Relaxed structures from a DFT study of gaseous NBr; name: nitrogen monobromide

They can include metastable forms and fragments. An ion may have rearranged or come apart. Learned potentials proposed many of the starting structures.

The neutral form of NBr (1 Br and 1 N atoms, triplet), relaxed in ωB97X-D3(BJ):
2
pbc="F F F"
N 0.791 0.349 -0.185
Br -0.791 -0.349 0.185

The cation of NBr (1 Br and 1 N atoms, charge +1, doublet), relaxed in ωB97X-D3(BJ):
2
pbc="F F F"
N 0.72 0.345 -0.187
Br -0.72 -0.345 0.187

The anion of NBr (1 Br and 1 N atoms, charge -1, quartet), relaxed in ωB97X-D3(BJ):
2
pbc="F F F"
N 1.328 0.533 -0.364
Br -1.328 -0.533 0.364
